Relaxed structures: amorphous Sb60As8S32

A learned potential made each cell by melting and quenching, and DFT then relaxed it at 0 K.

A cell of the glass, with its volume free (8 As, 32 S and 60 Sb atoms), relaxed in r2SCAN+rVV10:
100
Lattice="14.2423 0 0 0 14.2423 0 0 0 14.2423" pbc="T T T"
S 12.04 1.592 0.011
Sb 4.103 11.417 0.033
Sb 5.051 4.179 0.147
As 13.681 4.919 0.218
Sb 0.702 9.332 0.178
S 5.225 8.114 0.454
Sb 1.278 2.403 0.552
S 8.071 10.967 0.661
Sb 11.353 10.906 0.827
Sb 12.85 7.398 0.948
S 3.333 1.017 1.038
S 13.734 11.321 1.144
S 9.118 7.625 1.472
S 7.243 14.113 1.745
Sb 7.319 4.841 1.804
Sb 2.797 4.524 1.882
S 10.843 12.841 2.239
Sb 3.842 7.335 2.41
As 10.814 3.959 2.622
Sb 13.865 1.402 2.728
S 9.931 1.896 2.763
Sb 7.254 8.608 2.803
Sb 8.42 12.28 2.779
Sb 0.416 6.88 3.177
S 12.895 3.604 3.4
Sb 4.708 13.549 3.372
Sb 1.913 12.676 3.464
Sb 7.617 2.34 3.585
As 5.995 6.307 3.644
Sb 4.06 2.739 3.749
S 0.606 9.295 3.893
S 5.575 11.293 3.881
Sb 3.217 10.203 4.105
Sb 10.676 7.409 4.329
Sb 1.504 2.063 4.92
S 8.494 8.743 4.873
S 13.195 6.437 5.066
S 11.467 9.6 5.082
S 8.457 3.627 5.58
Sb 2.863 6.46 5.725
As 8.34 14.133 5.72
Sb 10.895 13.214 5.751
Sb 4.844 4.405 5.961
Sb 13.612 9.051 6.07
Sb 4.906 0.296 6.156
S 11.814 1.206 6.182
Sb 2.101 13.719 6.168
S 13.737 11.649 6.253
Sb 4.975 8.189 6.628
Sb 10.53 5.933 6.795
Sb 7.7 6.409 6.908
Sb 6.692 12.362 6.89
Sb 3.556 10.683 7.057
Sb 8.123 1.956 7.418
Sb 0.171 3.689 7.358
Sb 1.257 6.276 8.106
S 10.606 12.383 8.054
Sb 8.184 9 8.236
Sb 10.834 1.418 8.431
Sb 4.268 2.965 8.403
S 1.619 10.049 8.442
As 1.829 1.896 8.55
Sb 10.979 8.217 8.496
Sb 12.957 11.68 8.553
S 13.845 13.973 8.835
Sb 11.96 4.063 9.045
S 7.603 5.179 9.116
As 4.654 7.701 9.222
Sb 3.429 5.372 9.747
Sb 6.793 13.274 9.654
Sb 3.957 12.651 9.914
Sb 7.07 7.293 10.31
Sb 1.987 8.754 10.582
Sb 10.845 6.34 10.685
S 6.394 2.452 11.045
S 13.235 6.906 11.016
As 1.602 1.866 11.066
Sb 7.374 10.818 11.099
S 12.775 3.152 11.232
Sb 10.325 10.76 11.196
Sb 13.796 0.004 11.265
S 9.704 0.632 11.468
S 1.02 12.173 11.545
Sb 8.771 2.931 11.61
Sb 4.23 10.308 11.642
As 3.507 0.399 11.725
Sb 13.949 10.041 11.774
Sb 0.247 4.937 11.897
S 10.464 8.674 12.52
Sb 4.469 6.618 12.816
S 8.002 5.768 12.897
S 11.277 12.284 12.958
Sb 5.739 1.473 13.201
S 2.121 6.787 13.367
Sb 8.127 8.075 13.488
Sb 6.739 12.576 13.505
Sb 2.186 13.529 13.781
Sb 9.849 0.34 13.974
S 8.304 2.474 13.985
Sb 11.23 3.916 14.142

A cell of the glass, with its volume free (8 As, 32 S and 60 Sb atoms), relaxed in r2SCAN+rVV10:
100
Lattice="14.3006 0 0 0 14.3006 0 0 0 14.3006" pbc="T T T"
Sb 6.832 6.991 0.111
Sb 1.253 4.929 0.205
Sb 9.622 0.012 0.256
S 10.792 6.384 0.618
Sb 4.136 6.069 0.911
S 13.209 9.258 0.919
Sb 3.249 12.98 0.938
Sb 7.323 12.682 1.032
S 2.489 8.6 1.195
As 4.841 3.493 1.29
Sb 11.452 12.359 1.376
Sb 12.442 2.507 1.649
S 1.111 11.851 1.652
Sb 2.327 2.758 1.779
Sb 8.185 4.214 2.213
S 9.782 10.625 2.24
S 4.829 11.34 2.246
Sb 9.81 1.726 2.612
Sb 6.947 8.339 2.635
Sb 0.412 5.87 2.721
As 6.419 0.633 3.048
Sb 14.16 0.602 3.057
Sb 14.101 8.718 3.107
Sb 3.154 9.746 3.26
Sb 4.503 7.108 3.665
Sb 12.441 4.429 3.783
S 11.918 7.904 3.878
Sb 6.176 3.187 4.004
Sb 8.736 6.502 4.004
Sb 11.794 13.541 4.041
Sb 4.172 13.725 4.021
Sb 2.304 4.293 4.25
S 12.802 11.232 4.342
Sb 10.678 9.944 4.461
Sb 8.018 14.088 5.013
Sb 0.032 2.637 5.157
S 3.533 1.58 5.272
S 6.912 10.331 5.321
As 10.15 3.226 5.527
Sb 6.642 6.11 5.958
S 1.96 12.585 5.971
Sb 5.791 12.469 6.225
Sb 7.745 2.327 6.383
Sb 10.986 5.617 6.58
S 3.591 9.155 6.699
Sb 14.24 10.401 6.87
Sb 2.224 0.437 7.036
Sb 11.834 1.761 7.057
Sb 6.257 8.803 7.124
Sb 1.836 6.627 7.246
S 12.515 8.884 7.667
S 13.06 12.378 7.738
S 0.584 4.457 7.794
S 9.568 12.996 7.844
S 8.892 8.52 8.049
Sb 3.438 11.194 8.024
S 3.845 5.541 8.178
Sb 8.684 6.038 8.193
S 4.512 14.278 8.167
Sb 4.992 2.402 8.354
Sb 12.537 4.158 8.603
Sb 11.253 10.912 8.584
Sb 9.667 1.003 8.921
Sb 7.543 12.086 9.089
S 1.115 10.312 9.215
Sb 13.953 0.944 9.586
S 2.947 2.322 9.841
Sb 1.779 8 9.838
S 4.845 10.617 10.137
S 6.548 1.897 10.174
Sb 2.587 4.677 10.26
S 13.936 6.943 10.302
Sb 8.565 9.617 10.367
As 11.6 0.118 10.566
S 9.844 3.582 10.555
Sb 10.771 5.951 10.699
Sb 5.91 8.458 10.768
Sb 7.405 4.132 10.874
Sb 1.406 13.351 10.928
S 8.089 13.371 11.081
Sb 11.337 11.921 11.447
Sb 14.289 2.942 11.694
S 4.497 4.955 11.918
S 8.756 6.728 11.917
Sb 5.553 12.834 12.006
S 11.639 8.812 12.092
As 13.788 12.161 12.412
Sb 13.721 7.587 12.68
Sb 11.798 1.612 12.774
Sb 4.974 2.721 13.016
Sb 1.493 0.927 13.129
S 7.393 3.226 13.147
As 7.215 10.972 13.067
S 3.315 11.758 13.144
Sb 12.179 5.197 13.274
As 5.545 9.145 13.35
Sb 9.715 8.207 13.695
As 13.456 14.091 13.934
Sb 1.062 10.182 14.143
S 5.811 14.233 14.099

A cell of the glass, with its volume free (8 As, 32 S and 60 Sb atoms), relaxed in r2SCAN+rVV10:
100
Lattice="14.1963 0 0 0 14.1963 0 0 0 14.1963" pbc="T T T"
S 0.114 6.902 0.045
Sb 9.362 1.536 0.05
Sb 0.544 9.509 0.133
Sb 11.936 10.782 0.27
S 6.249 7.297 0.426
S 3.763 4.969 0.723
S 6.045 1.632 0.838
Sb 2.449 1.327 1.234
S 1.884 11.775 1.169
Sb 10.441 3.908 1.324
Sb 6.407 9.596 1.287
S 12.658 12.918 1.271
As 10.909 7.457 1.724
Sb 13.214 3.461 1.975
Sb 9.197 13.73 2.039
S 3.371 8.433 2.231
Sb 13.455 6.449 2.257
As 13.901 9.393 2.696
As 11.442 9.644 2.72
Sb 6.829 3.192 2.808
Sb 4.14 6.12 2.954
Sb 11.632 0.589 3.173
As 0.867 0.748 3.232
Sb 0.492 12.114 3.167
Sb 9.107 6.328 3.538
S 1.816 5.578 3.62
Sb 5.083 13.389 3.719
S 4.528 3.03 3.778
Sb 7.537 0.711 4.076
S 8.24 8.525 4.245
S 6.462 11.379 4.2
Sb 2.072 8.716 4.346
S 10.569 2.503 4.663
S 2.336 11.145 4.689
S 11.58 13.036 4.907
S 10.997 6.249 5.11
S 7.32 4.555 5.225
Sb 2.148 1.766 5.298
Sb 12.377 4.048 5.27
S 4.233 7.986 5.541
Sb 5.21 3.775 6.141
Sb 1.562 4.948 6.11
Sb 10.442 10.199 6.184
S 14.032 1.582 6.271
Sb 9.923 0.044 6.365
Sb 3.909 13.785 6.364
Sb 7.051 8.28 6.545
Sb 14.067 7.51 6.66
Sb 6.507 11.172 6.657
Sb 6.225 1.158 7.164
Sb 3.661 6.483 7.407
As 8.964 11.949 7.493
S 11.838 4.117 7.77
Sb 12.841 10.008 7.769
Sb 8.718 4.684 7.945
Sb 0.206 12.367 7.948
Sb 9.531 8.233 8.088
Sb 2.769 10.916 8.194
S 11.63 14.034 8.2
S 8.809 2.312 8.332
As 1.839 8.327 8.333
Sb 14.017 2.063 8.707
Sb 12.403 6.351 8.749
As 1.622 4.103 8.942
S 6.323 4.526 8.906
S 1.873 0.615 9.065
S 5.503 8.298 9.058
Sb 5.084 0.484 9.687
Sb 9.96 0.244 9.926
S 9.445 5.672 10.202
Sb 9.422 10.137 10.3
Sb 6.825 11.545 10.271
Sb 6.292 6.365 10.529
Sb 2.835 2.271 10.64
Sb 12.771 9.394 10.631
Sb 0.056 5.289 10.719
Sb 13.848 12.116 10.849
Sb 1.127 7.949 10.877
S 11.364 1.962 11.006
Sb 2.67 10.915 11.134
Sb 5.204 9.479 11.407
S 6.731 1.127 11.495
S 4.07 5.646 11.452
Sb 9.054 3.65 11.615
Sb 11.156 12.572 11.875
S 0.476 1.859 12.099
As 3.289 13.395 12.076
Sb 8.477 8.381 12.404
Sb 7.459 13.074 12.632
Sb 11.342 4.777 12.967
Sb 5.475 2.946 13.089
Sb 11.995 0.797 13.229
S 7.258 4.591 13.201
Sb 11.132 7.645 13.255
Sb 3.943 7.03 13.556
Sb 1.076 13.626 13.681
Sb 0.98 3.436 13.935
S 4.684 10.465 13.9
S 8.344 10.303 14.004
Sb 4.941 12.928 14.143

A cell of the glass, with its volume free (8 As, 32 S and 60 Sb atoms), relaxed in r2SCAN+rVV10:
100
Lattice="14.3206 0 0 0 14.3206 0 0 0 14.3206" pbc="T T T"
S 8.268 6.557 0.23
S 7.401 10.198 0.335
Sb 10.406 10.844 0.381
Sb 0.683 14.131 0.434
Sb 12.576 1.529 0.45
Sb 11.564 6.466 0.454
Sb 3.262 11.82 0.511
Sb 2.998 5.608 1.149
Sb 4.22 0.433 1.492
Sb 6.872 5.202 1.717
Sb 1.893 8.267 1.681
Sb 12.87 11.601 1.811
S 2.059 1.545 1.967
Sb 8.913 3.112 1.957
As 13.508 7.702 2.007
Sb 0.583 4.29 2.133
Sb 6.129 11.061 2.243
Sb 9.216 12.767 2.226
Sb 9.955 8.807 2.399
Sb 11.404 4.399 2.528
S 4.748 8.994 2.484
S 5.531 2.387 2.599
S 11.499 13.346 2.962
As 12.408 9.453 3.36
S 7.552 6.738 3.561
S 4.055 13.691 3.806
As 14.117 6.19 3.874
Sb 3.729 5.597 3.953
Sb 8.42 10.602 4.074
As 0.359 13.31 4.189
Sb 6.556 0.903 4.277
As 1.865 7.501 4.296
S 8.667 2.485 4.351
Sb 1.6 10.93 4.397
Sb 5.544 7.806 4.485
Sb 2.242 0.885 4.554
S 13.011 2.28 4.867
Sb 10.78 5.725 5.027
Sb 11.207 0.905 5.851
Sb 8.18 4.782 5.876
S 5.366 11.393 5.916
Sb 13.854 9.522 5.955
S 5.406 2.146 6.07
S 12.064 11.278 6.061
Sb 12.796 4.191 6.464
Sb 13.289 13.323 6.47
Sb 2.065 4.132 6.565
Sb 9.862 8.634 6.588
Sb 3.138 10.837 6.853
S 7.811 13.885 6.868
Sb 4.731 5.184 7.216
Sb 2.665 13.631 7.324
S 8.614 6.789 7.597
Sb 1.052 6.565 7.773
As 8.804 3.175 7.92
Sb 6.44 12.162 8.028
Sb 6.597 1.47 8.132
S 11.765 8.129 8.127
S 8.702 10.267 8.162
Sb 11.383 2.445 8.339
S 0.396 10.294 8.281
S 14.222 1.577 8.638
Sb 3.675 7.528 8.625
S 4.555 13.823 8.853
Sb 2.236 2.666 9.092
Sb 0.307 13.52 9.084
S 4.947 3.742 9.189
Sb 7.302 8.585 9.394
Sb 12.492 10.12 9.369
Sb 10.331 13.08 9.583
As 8.172 4.564 9.855
Sb 0.895 4.998 10.25
S 8.021 13.798 10.202
Sb 10.558 5.68 10.314
S 11.674 0.352 10.951
Sb 3.579 5.846 11.002
S 6.128 10.329 10.968
Sb 13.553 8.143 11.23
Sb 1.854 9.529 11.256
Sb 9.252 8.031 11.445
S 10.242 11.469 11.396
Sb 8.89 2.611 11.65
Sb 5.342 1.913 11.828
Sb 3.703 12.675 12.179
Sb 1.843 0.656 12.274
Sb 8.057 12.513 12.348
Sb 13.014 3.11 12.447
Sb 6.97 6.644 12.473
S 2.966 7.741 12.539
S 0.013 12.614 12.48
As 10.653 4.365 12.708
S 5.714 14 12.892
Sb 5.573 9.226 13.111
S 6.984 3.092 13.212
Sb 11.507 13.632 13.207
S 3.433 2.431 13.26
S 12.679 8.985 13.303
S 9.168 0.071 13.647
Sb 0.822 10.614 13.755
Sb 14.137 5.392 13.851

A cell of the glass, with its volume free (8 As, 32 S and 60 Sb atoms), relaxed in r2SCAN+rVV10:
100
Lattice="14.3274 0 0 0 14.3274 0 0 0 14.3274" pbc="T T T"
Sb 6.836 7.988 0.14
S 12.719 6.755 0.3
Sb 9.423 11.49 0.262
Sb 3.353 3.67 0.457
S 13.342 1.227 0.764
Sb 0.843 6.674 0.758
S 1.012 4.231 0.947
Sb 9.371 5.144 0.93
S 11.67 12.238 1.071
As 4.465 7.267 1.226
Sb 0.872 12.45 1.258
Sb 4.826 11.545 1.929
S 2.966 13.174 2.286
As 8.325 3.195 2.45
Sb 5.476 5.158 2.522
S 8.625 10.892 2.539
As 12.341 3.831 2.605
Sb 10.1 7.404 2.571
Sb 12.986 9.375 2.857
As 1.136 10.38 2.917
Sb 10.627 1.818 2.957
Sb 13.503 0.065 3.124
S 7.479 14.302 3.211
Sb 4.895 8.936 3.262
Sb 9.523 12.885 3.72
Sb 2.302 7.483 3.939
Sb 7.552 7.108 3.967
Sb 0.031 2.742 4.057
S 4.499 1.294 4.25
As 13.832 7.221 4.254
Sb 11.428 5.565 4.411
S 11.912 10.688 4.563
Sb 8.707 4.442 4.788
Sb 3.795 4.999 4.796
S 5.254 11.912 4.763
Sb 1.141 12.151 4.886
Sb 6.235 14.165 5.327
Sb 10.197 1.737 5.818
Sb 9.009 8.916 5.807
S 8.547 12.125 5.862
Sb 2.748 1.272 6.003
Sb 12.065 13.808 6.026
Sb 6.107 3.476 6.217
As 2.679 8.612 6.274
Sb 12.831 3.131 6.48
Sb 4.968 7.247 6.648
Sb 13.554 10.924 6.64
Sb 3.478 11.562 6.602
Sb 13.15 8.039 6.697
Sb 1.079 4.609 7.449
Sb 9.215 6.347 7.418
Sb 6.822 9.421 7.536
S 3.741 13.9 7.484
Sb 13.85 0.78 7.842
Sb 9.726 12.872 7.94
Sb 3.809 3.133 7.992
Sb 1.221 7.44 8.153
As 7.396 4.466 8.291
S 10.542 10.608 8.477
S 1.327 10.896 8.487
Sb 6.796 12.455 8.865
S 4.295 6.824 8.987
Sb 11.424 5.312 9.078
S 7.071 0.649 9.213
Sb 9.95 2.825 9.197
As 8.049 7.868 9.287
Sb 12.012 0.912 10.049
Sb 4.771 1.089 9.978
Sb 6.304 6.022 10.147
Sb 14.011 11.531 10.132
Sb 0.245 5.039 10.19
Sb 9.691 10.058 10.746
S 2.528 4.188 10.82
S 4.258 11.709 10.947
Sb 1.684 1.433 10.993
S 7.925 11.852 10.987
S 12.198 8.149 11.209
S 5.478 3.05 11.397
S 0.442 13.534 11.462
Sb 13.555 2.729 11.622
S 9.358 3.181 11.606
Sb 10.432 6.432 11.568
Sb 8.698 0.799 12.017
S 0.701 10.185 11.976
S 11.319 11.563 11.971
S 6.136 8.64 12.191
Sb 3.599 5.598 12.572
Sb 5.737 11.052 12.736
S 1.572 6.932 12.77
Sb 2.271 11.968 12.788
Sb 12.3 9.616 13.259
Sb 6.403 2.008 13.402
S 4.819 0.117 13.527
Sb 11.751 4.699 13.563
S 7.508 5.709 13.735
Sb 11.934 14.12 13.728
Sb 2.527 1.02 13.781
S 9.934 9.112 14.023
S 9.67 0.665 14.325
S 3.735 10.304 14.25

A cell of the glass, with its volume free (8 As, 32 S and 60 Sb atoms), relaxed in r2SCAN+rVV10:
100
Lattice="14.2223 0 0 0 14.2223 0 0 0 14.2223" pbc="T T T"
Sb 14.021 5.939 0.131
S 3.187 9.042 0.053
Sb 7.157 10.249 0.07
Sb 11.169 11.743 0.25
S 5.088 1.899 0.282
S 8.175 6.947 0.296
Sb 3.357 11.536 0.427
Sb 6.067 4.182 0.685
S 11.504 8.716 0.657
S 8.937 11.751 1.257
Sb 12.048 4.232 1.433
S 8.52 2.008 1.513
Sb 2.225 2.951 1.793
Sb 1.688 0.112 1.932
Sb 6.436 0.663 1.94
Sb 3.718 7.452 1.948
Sb 9.588 7.967 2.054
S 6.226 9.47 2.162
As 1.339 6.175 2.319
As 0.827 9.736 2.303
S 13.846 11.594 2.748
Sb 10.249 0.73 2.836
Sb 4.639 11.576 2.999
Sb 4.602 3.942 3.236
Sb 8.385 4.705 3.21
As 10.839 5.875 3.203
As 13.728 0.767 3.36
Sb 14.081 3.442 3.435
Sb 13.683 7.691 3.443
S 3.245 13.797 3.686
S 5.841 1.938 3.969
Sb 12.045 10.506 4.04
Sb 2.747 9.711 4.234
S 7.384 6.683 4.402
Sb 8.484 13.195 4.396
S 11.001 12.676 4.672
Sb 11.152 2.678 4.861
Sb 2.73 5.982 5.273
As 1.432 11.776 5.465
Sb 0.444 0.485 5.801
Sb 8.516 3.35 5.77
Sb 8.511 9.953 5.777
Sb 1.944 3.23 6.034
Sb 0.479 7.601 6.133
Sb 10.57 7.824 6.135
Sb 5.504 11.617 6.203
Sb 13.524 10.577 6.54
Sb 5.982 8.801 6.618
Sb 8.292 6.146 6.665
As 8.67 0.15 6.752
As 12.348 1.395 6.879
Sb 12.878 5.442 6.86
Sb 4.513 2.928 7.37
Sb 11.136 13.25 7.368
S 3.748 14.121 7.567
Sb 4.306 5.868 7.656
Sb 3.038 11.755 7.657
S 8.888 10.918 8.079
Sb 7.161 12.731 8.296
Sb 0.44 3.773 8.391
S 11.012 8.609 8.418
Sb 7.287 8.822 9.242
Sb 12.23 6.677 9.418
Sb 0.603 7.978 9.381
S 0.382 12.868 9.36
S 7.189 3.71 9.456
S 10.614 3.597 9.591
Sb 9.089 1.643 9.734
Sb 2.277 5.54 9.674
As 3.431 2.76 9.8
Sb 13.436 10.813 9.785
S 11.103 14.103 9.988
Sb 3.469 0.062 10.172
Sb 13.276 1.078 10.202
Sb 8.565 5.638 10.335
S 5.81 10.461 10.334
Sb 3.708 9.1 10.482
S 6.229 6.755 10.568
S 5.875 0.483 10.888
Sb 5.679 2.875 11.32
S 13.593 4.702 11.392
S 8.424 12.33 11.526
S 2.757 11.109 11.569
Sb 10.55 11.158 11.637
Sb 11.845 3.047 11.849
S 1.081 7.998 11.826
S 9.497 8.934 11.872
S 8.64 2.047 12.138
Sb 0.559 10.35 12.392
S 2.435 0.65 12.646
Sb 11.451 7.602 12.631
Sb 0.143 14.135 12.633
Sb 5.21 8.053 12.715
Sb 1.22 3.661 13.216
Sb 9.635 5.348 13.254
Sb 8.501 14.083 13.365
S 5.541 12.049 13.677
S 10.921 14.131 13.664
Sb 3.885 5.71 13.764
S 13.677 1.983 13.928
